Relaxed structures from a DFT study of CO2 adsorbed on bare Cu2O(111)

They can include metastable forms and reference structures, such as a clean host or a free molecule. Learned potentials proposed many of the starting structures, and made any amorphous part.

A slab (CCu64O34), relaxed in r2SCAN+rVV10 with the first 48 atoms held:
99
Lattice="11.9648 0 0 -5.9824 10.3618 0 0 0 26" pbc="T T F"
O 3.5 1.739 5
O 9.482 1.739 5
O 0.509 6.92 5
O 6.491 6.92 5
Cu -1.04 2.603 5.627
Cu 4.942 2.603 5.627
Cu -4.031 7.784 5.627
Cu 1.951 7.784 5.627
Cu 3.378 0.077 5.687
Cu 9.361 0.077 5.687
Cu 2.124 2.662 5.716
Cu 8.107 2.662 5.716
Cu 0.387 5.258 5.687
Cu 6.369 5.258 5.687
Cu -0.867 7.843 5.716
Cu 5.116 7.843 5.716
O 0.505 3.472 6.111
O 6.487 3.472 6.111
O -2.486 8.653 6.111
O 3.496 8.653 6.111
Cu -2.011 4.684 6.224
Cu 3.971 4.684 6.224
Cu -5.002 9.865 6.224
Cu 0.98 9.865 6.224
O -0.15 0.395 7.472
O 5.833 0.395 7.472
O -3.141 5.576 7.472
O 2.841 5.576 7.472
Cu 0.05 3.676 7.914
Cu 6.032 3.676 7.914
Cu -2.941 8.857 7.914
Cu 3.041 8.857 7.914
Cu 1.334 1.229 8.211
Cu 4.325 1.218 8.158
Cu 7.316 1.229 8.211
Cu 10.307 1.218 8.158
Cu -1.658 6.41 8.211
Cu 1.334 6.399 8.158
Cu 4.325 6.41 8.211
Cu 7.316 6.399 8.158
Cu 2.772 3.872 8.253
Cu 8.754 3.872 8.253
Cu -0.219 9.053 8.253
Cu 5.763 9.053 8.253
O 2.842 2.11 8.836
O 8.824 2.11 8.836
O -0.149 7.291 8.836
O 5.833 7.291 8.836
O -0.246 3.716 9.744
O 5.748 3.807 9.744
O -3.255 8.989 9.738
O 2.744 8.952 9.738
Cu 1.265 4.676 10.267
Cu 7.266 4.733 10.303
Cu 1.258 9.909 10.306
Cu -0.24 1.996 10.445
Cu 5.737 2.084 10.429
Cu -1.715 4.626 10.389
Cu 4.259 4.673 10.411
Cu 2.776 7.23 10.434
Cu -3.196 7.265 10.414
Cu -4.77 9.847 10.384
Cu -1.744 9.865 10.357
Cu 4.241 9.777 10.452
Cu 2.768 1.853 10.664
Cu 8.663 1.87 10.655
Cu -0.131 6.975 10.665
Cu 5.859 7.081 10.659
O 5.724 0.353 11.063
O -3.17 5.539 11.058
O 2.753 5.5 11.08
O 11.686 0.289 11.163
Cu 2.392 4.198 12.41
Cu -0.041 9.337 12.352
O 2.747 1.427 12.481
O 8.502 1.513 12.473
Cu 8.435 4.341 12.476
O -0.072 6.452 12.466
O 5.925 6.826 12.489
Cu 4.356 7.751 12.789
Cu 6.244 9.756 12.766
Cu 2.525 10.055 12.806
Cu 10.06 2.425 12.864
Cu 4.175 2.518 12.887
Cu -0.123 4.656 12.908
Cu 5.886 5.017 12.87
Cu -1.518 7.487 12.935
Cu 1.388 7.489 12.915
Cu 7.504 7.647 12.934
Cu -3.132 9.999 12.914
Cu 1.164 2.234 12.959
Cu 7.032 2.489 12.955
O 2.824 8.412 13.488
O -0.347 2.992 13.583
O 5.6 3.378 13.569
O -2.942 8.346 13.606
O 5.658 10.115 14.845
C 10.689 0.281 15.277
O 9.758 0.798 15.721

A slab (CCu64O34), relaxed in r2SCAN+rVV10 with the first 48 atoms held:
99
Lattice="11.9648 0 0 -5.9824 10.3618 0 0 0 26" pbc="T T F"
O 3.5 1.739 5
O 9.482 1.739 5
O 0.509 6.92 5
O 6.491 6.92 5
Cu -1.04 2.603 5.627
Cu 4.942 2.603 5.627
Cu -4.031 7.784 5.627
Cu 1.951 7.784 5.627
Cu 3.378 0.077 5.687
Cu 9.361 0.077 5.687
Cu 2.124 2.662 5.716
Cu 8.107 2.662 5.716
Cu 0.387 5.258 5.687
Cu 6.369 5.258 5.687
Cu -0.867 7.843 5.716
Cu 5.116 7.843 5.716
O 0.505 3.472 6.111
O 6.487 3.472 6.111
O -2.486 8.653 6.111
O 3.496 8.653 6.111
Cu -2.011 4.684 6.224
Cu 3.971 4.684 6.224
Cu -5.002 9.865 6.224
Cu 0.98 9.865 6.224
O -0.15 0.395 7.472
O 5.833 0.395 7.472
O -3.141 5.576 7.472
O 2.841 5.576 7.472
Cu 0.05 3.676 7.914
Cu 6.032 3.676 7.914
Cu -2.941 8.857 7.914
Cu 3.041 8.857 7.914
Cu 1.334 1.229 8.211
Cu 4.325 1.218 8.158
Cu 7.316 1.229 8.211
Cu 10.307 1.218 8.158
Cu -1.658 6.41 8.211
Cu 1.334 6.399 8.158
Cu 4.325 6.41 8.211
Cu 7.316 6.399 8.158
Cu 2.772 3.872 8.253
Cu 8.754 3.872 8.253
Cu -0.219 9.053 8.253
Cu 5.763 9.053 8.253
O 2.842 2.11 8.836
O 8.824 2.11 8.836
O -0.149 7.291 8.836
O 5.833 7.291 8.836
O -0.241 3.802 9.742
O 5.745 3.788 9.738
O 2.728 8.923 9.738
O -3.235 8.995 9.74
Cu 7.249 4.735 10.287
Cu 1.237 9.874 10.288
Cu 4.24 9.867 10.266
Cu -0.256 2.08 10.435
Cu 5.764 2.069 10.434
Cu 1.274 4.633 10.426
Cu -1.714 4.721 10.373
Cu 2.767 7.2 10.427
Cu -3.211 7.274 10.435
Cu -4.714 9.898 10.4
Cu -1.739 9.853 10.433
Cu 4.251 4.609 10.454
Cu 8.792 1.777 10.666
Cu 2.771 2.011 10.662
Cu 5.825 7.028 10.671
Cu -0.21 7.114 10.665
O 5.753 0.345 11.096
O 11.697 0.346 11.059
O 2.774 5.486 11.138
O 8.751 5.545 11.073
Cu 8.561 4.101 12.293
Cu 5.458 9.36 12.36
O 8.828 1.182 12.455
O 2.698 1.939 12.499
O 5.919 6.581 12.488
O -0.283 6.888 12.506
Cu 0.268 9.596 12.55
Cu 2.684 0.109 12.748
Cu 4.38 2.62 12.807
Cu 1.077 2.759 12.786
Cu 7.304 7.768 12.798
Cu -1.755 7.967 12.779
Cu 10.176 2.374 12.883
Cu 6.055 4.776 12.868
Cu 2.394 5.037 12.917
Cu -0.325 5.081 12.862
Cu 7.35 2.165 12.955
Cu 4.356 7.373 13.039
Cu 2.852 9.766 12.975
Cu 1.34 7.524 13.067
O -3.268 8.773 13.339
O -0.451 3.401 13.505
O 5.949 3.11 13.555
O 2.889 8.126 13.754
O 2.63 4.703 14.916
C 2.636 3.639 15.415
O 2.642 2.614 15.937

A slab (CCu64O34), relaxed in r2SCAN+rVV10 with the first 48 atoms held:
99
Lattice="11.9648 0 0 -5.9824 10.3618 0 0 0 26" pbc="T T F"
O 3.5 1.739 5
O 9.482 1.739 5
O 0.509 6.92 5
O 6.491 6.92 5
Cu -1.04 2.603 5.627
Cu 4.942 2.603 5.627
Cu -4.031 7.784 5.627
Cu 1.951 7.784 5.627
Cu 3.378 0.077 5.687
Cu 9.361 0.077 5.687
Cu 2.124 2.662 5.716
Cu 8.107 2.662 5.716
Cu 0.387 5.258 5.687
Cu 6.369 5.258 5.687
Cu -0.867 7.843 5.716
Cu 5.116 7.843 5.716
O 0.505 3.472 6.111
O 6.487 3.472 6.111
O -2.486 8.653 6.111
O 3.496 8.653 6.111
Cu -2.011 4.684 6.224
Cu 3.971 4.684 6.224
Cu -5.002 9.865 6.224
Cu 0.98 9.865 6.224
O -0.15 0.395 7.472
O 5.833 0.395 7.472
O -3.141 5.576 7.472
O 2.841 5.576 7.472
Cu 0.05 3.676 7.914
Cu 6.032 3.676 7.914
Cu -2.941 8.857 7.914
Cu 3.041 8.857 7.914
Cu 1.334 1.229 8.211
Cu 4.325 1.218 8.158
Cu 7.316 1.229 8.211
Cu 10.307 1.218 8.158
Cu -1.658 6.41 8.211
Cu 1.334 6.399 8.158
Cu 4.325 6.41 8.211
Cu 7.316 6.399 8.158
Cu 2.772 3.872 8.253
Cu 8.754 3.872 8.253
Cu -0.219 9.053 8.253
Cu 5.763 9.053 8.253
O 2.842 2.11 8.836
O 8.824 2.11 8.836
O -0.149 7.291 8.836
O 5.833 7.291 8.836
O -0.262 3.882 9.739
O 2.684 8.953 9.736
O -3.261 9.101 9.73
O 5.783 3.666 9.751
Cu 4.201 9.903 10.25
Cu 1.324 4.696 10.294
Cu 7.224 4.705 10.295
Cu -0.291 2.171 10.446
Cu -1.756 4.778 10.366
Cu 2.789 7.222 10.392
Cu -3.28 7.368 10.382
Cu -4.758 9.971 10.384
Cu 5.779 1.969 10.513
Cu 4.322 4.554 10.452
Cu 1.212 9.757 10.529
Cu -1.734 9.871 10.479
Cu 8.763 1.818 10.659
Cu 2.68 2.224 10.652
Cu 5.803 7.051 10.674
Cu -0.282 7.191 10.663
O 11.661 0.421 11.027
O 2.86 5.495 11.046
O 8.692 5.637 11.002
O 5.751 0.276 11.293
Cu 8.528 4.385 12.422
Cu 5.325 9.575 12.432
O 8.796 1.384 12.47
O 2.503 2.309 12.482
O 5.837 6.72 12.512
O -0.497 7.102 12.495
Cu -2.046 8.123 12.477
Cu 2.446 0.456 12.56
Cu 1.839 5.349 12.643
Cu 4.256 2.794 12.818
Cu 7.31 2.372 12.936
Cu 10.092 2.601 12.945
Cu 0.912 3.089 12.945
Cu 5.995 4.913 12.874
Cu 1.19 7.717 12.917
Cu 2.869 9.959 12.914
Cu 5.019 0.062 12.988
Cu -0.57 5.33 12.976
Cu 4.258 7.536 13.001
Cu 7.121 7.943 12.961
O -3.451 9.096 13.356
O 5.86 3.239 13.518
O 2.75 8.296 13.602
O -0.632 3.672 13.667
O -1.749 9.982 14.637
C -2.817 9.307 14.744
O -3.408 8.82 15.655
